Relaxed crystal structures

RbAl4Sb3Te2 (P-4m2), relaxed in r2SCAN+rVV10:
{"group": "P-4m2", "cell": {"a": 4.314, "c": 16.817}, "sites": [["Rb", "1c", 0.5, 0.5, 0.5], ["Sb", "1a", 0, 0, 0], ["Al", "2g", 0, 0.5, 0.0924], ["Sb", "2f", 0.5, 0.5, 0.1846], ["Al", "2g", 0, 0.5, 0.7236], ["Te", "2e", 0, 0, 0.3695]]}

Cs2Al4Sb3Te2I (P-4m2), relaxed in r2SCAN+rVV10:
{"group": "P-4m2", "cell": {"a": 4.35, "c": 21.705}, "sites": [["Cs", "2f", 0.5, 0.5, 0.3928], ["I", "1d", 0, 0, 0.5], ["Sb", "1a", 0, 0, 0], ["Al", "2g", 0, 0.5, 0.071], ["Sb", "2f", 0.5, 0.5, 0.142], ["Al", "2g", 0, 0.5, 0.7875], ["Te", "2e", 0, 0, 0.2839]]}

LiAl4Sb4Br (Pmn21), relaxed in r2SCAN+rVV10:
{"group": "Pmn2_1", "cell": {"a": 4.334, "b": 21.44, "c": 6.142}, "sites": [["Al", "2a", 0, 0.051, -0.0335], ["Al", "2a", 0, 0.8476, -0.0333], ["Al", "2a", 0, 0.2559, -0.0381], ["Al", "2a", 0, 0.6535, 0], ["Li", "2a", 0, 0.4562, 0.0406], ["Sb", "2a", 0, 0.9493, 0.7174], ["Sb", "2a", 0, 0.1528, 0.7181], ["Sb", "2a", 0, 0.7461, 0.7146], ["Sb", "2a", 0, 0.3618, 0.7385], ["Br", "2a", 0, 0.5512, 0.7761]]}

LiAl4Sb4I (Pmn21), relaxed in r2SCAN+rVV10:
{"group": "Pmn2_1", "cell": {"a": 4.352, "b": 22.082, "c": 6.187}, "sites": [["Al", "2a", 0, 0.0494, -0.0294], ["Al", "2a", 0, 0.8526, -0.0291], ["Al", "2a", 0, 0.2476, -0.0335], ["Al", "2a", 0, 0.6657, 0.0048], ["Li", "2a", 0, 0.4474, 0.0044], ["Sb", "2a", 0, 0.9509, 0.7203], ["Sb", "2a", 0, 0.1479, 0.7211], ["Sb", "2a", 0, 0.7544, 0.7169], ["Sb", "2a", 0, 0.3495, 0.7392], ["I", "2a", 0, 0.5555, 0.7749]]}

LiAl6Sb6I (Pmn21), relaxed in r2SCAN+rVV10:
{"group": "Pmn2_1", "cell": {"a": 4.354, "b": 30.76, "c": 6.18}, "sites": [["Al", "2a", 0, 0.0353, -0.0291], ["Al", "2a", 0, 0.894, -0.029], ["Al", "2a", 0, 0.1767, -0.0294], ["Al", "2a", 0, 0.7528, -0.029], ["Al", "2a", 0, 0.3191, -0.0336], ["Al", "2a", 0, 0.6187, 0.0048], ["Li", "2a", 0, 0.4624, 0.0052], ["Sb", "2a", 0, 0.9647, 0.7205], ["Sb", "2a", 0, 0.106, 0.7205], ["Sb", "2a", 0, 0.8234, 0.7202], ["Sb", "2a", 0, 0.2475, 0.7211], ["Sb", "2a", 0, 0.6824, 0.7168], ["Sb", "2a", 0, 0.3922, 0.7392], ["I", "2a", 0, 0.5397, 0.7747]]}

LiAl5Sb5I (Pmn21), relaxed in r2SCAN+rVV10:
{"group": "Pmn2_1", "cell": {"a": 4.353, "b": 26.414, "c": 6.183}, "sites": [["Al", "2a", 0, 0.0411, -0.029], ["Al", "2a", 0, 0.8765, -0.0294], ["Al", "2a", 0, 0.2055, -0.029], ["Al", "2a", 0, 0.7108, -0.0335], ["Al", "2a", 0, 0.3617, 0.0049], ["Li", "2a", 0, 0.5439, 0.0051], ["Sb", "2a", 0, 0.9588, 0.7206], ["Sb", "2a", 0, 0.1233, 0.7203], ["Sb", "2a", 0, 0.7941, 0.7211], ["Sb", "2a", 0, 0.2876, 0.7168], ["Sb", "2a", 0, 0.6256, 0.7392], ["I", "2a", 0, 0.4538, 0.7749]]}

LiAl5Sb5I (Pmn21), relaxed in HSEsol:
{"group": "Pmn2_1", "cell": {"a": 4.338, "b": 26.282, "c": 6.146}, "sites": [["Al", "2a", 0, 0.0411, -0.029], ["Al", "2a", 0, 0.8765, -0.0294], ["Al", "2a", 0, 0.2055, -0.029], ["Al", "2a", 0, 0.7108, -0.0335], ["Al", "2a", 0, 0.3615, 0.005], ["Li", "2a", 0, 0.5439, 0.0056], ["Sb", "2a", 0, 0.9588, 0.7204], ["Sb", "2a", 0, 0.1233, 0.7202], ["Sb", "2a", 0, 0.7941, 0.7209], ["Sb", "2a", 0, 0.2875, 0.7165], ["Sb", "2a", 0, 0.6257, 0.739], ["I", "2a", 0, 0.4533, 0.7756]]}

LiAl6Sb6Br (Pmn21), relaxed in r2SCAN+rVV10:
{"group": "Pmn2_1", "cell": {"a": 4.341, "b": 30.157, "c": 6.145}, "sites": [["Al", "2a", 0, 0.0361, -0.0331], ["Al", "2a", 0, 0.8916, -0.033], ["Al", "2a", 0, 0.1808, -0.0334], ["Al", "2a", 0, 0.7471, -0.0332], ["Al", "2a", 0, 0.3264, -0.038], ["Al", "2a", 0, 0.6091, -0.0003], ["Li", "2a", 0, 0.4688, 0.041], ["Sb", "2a", 0, 0.9639, 0.7174], ["Sb", "2a", 0, 0.1084, 0.7175], ["Sb", "2a", 0, 0.8193, 0.7172], ["Sb", "2a", 0, 0.2532, 0.718], ["Sb", "2a", 0, 0.675, 0.7144], ["Sb", "2a", 0, 0.4017, 0.7379], ["Br", "2a", 0, 0.5364, 0.7763]]}

LiAl5Sb5I (Pmn21), relaxed in r2SCAN+rVV10:
{"group": "Pmn2_1", "cell": {"a": 4.359, "b": 52.794, "c": 6.172}, "sites": [["Al", "2a", 0, 0.0206, -0.029], ["Al", "2a", 0, 0.9382, -0.029], ["Al", "2a", 0, 0.1029, -0.029], ["Al", "2a", 0, 0.8559, -0.029], ["Al", "2a", 0, 0.1853, -0.0291], ["Al", "2a", 0, 0.7735, -0.029], ["Al", "2a", 0, 0.2677, -0.0294], ["Al", "2a", 0, 0.6912, -0.0291], ["Al", "2a", 0, 0.3506, -0.0338], ["Al", "2a", 0, 0.613, 0.0049], ["Li", "2a", 0, 0.4341, 0.0041], ["Li", "2a", 0, 0.5231, 0.0296], ["Sb", "2a", 0, 0.9794, 0.7205], ["Sb", "2a", 0, 0.0618, 0.7205], ["Sb", "2a", 0, 0.897, 0.7204], ["Sb", "2a", 0, 0.1441, 0.7204], ["Sb", "2a", 0, 0.8147, 0.7204], ["Sb", "2a", 0, 0.2265, 0.7204], ["Sb", "2a", 0, 0.7323, 0.7201], ["Sb", "2a", 0, 0.3089, 0.7208], ["Sb", "2a", 0, 0.6501, 0.7165], ["Sb", "2a", 0, 0.3932, 0.7391], ["I", "2a", 0, 0.5666, 0.7761], ["I", "2a", 0, 0.4794, 0.7901]]}

LiAl5Sb5I (R3m), relaxed in r2SCAN+rVV10:
{"group": "R3m", "cell": {"a": 4.331, "c": 64.048}, "sites": [["Sb", "3a", 0, 0, 0], ["Al", "3a", 0, 0, 0.6822], ["Sb", "3a", 0, 0, 0.7241], ["Al", "3a", 0, 0, 0.4045], ["Sb", "3a", 0, 0, 0.4464], ["Al", "3a", 0, 0, 0.1269], ["Sb", "3a", 0, 0, 0.1688], ["Al", "3a", 0, 0, 0.8493], ["Sb", "3a", 0, 0, 0.8912], ["Al", "3a", 0, 0, 0.5714], ["I", "3a", 0, 0, 0.6122], ["Li", "3a", 0, 0, 0.306]]}
